Relaxed crystal structures

NiO (P42/mmc), no spin, relaxed in r2SCAN:
{"group": "P4_2/mmc", "cell": {"a": 2.789, "c": 4.959}, "sites": [["Ni", "2c", 0, 0.5, 0], ["O", "2e", 0, 0, 0.25]]}
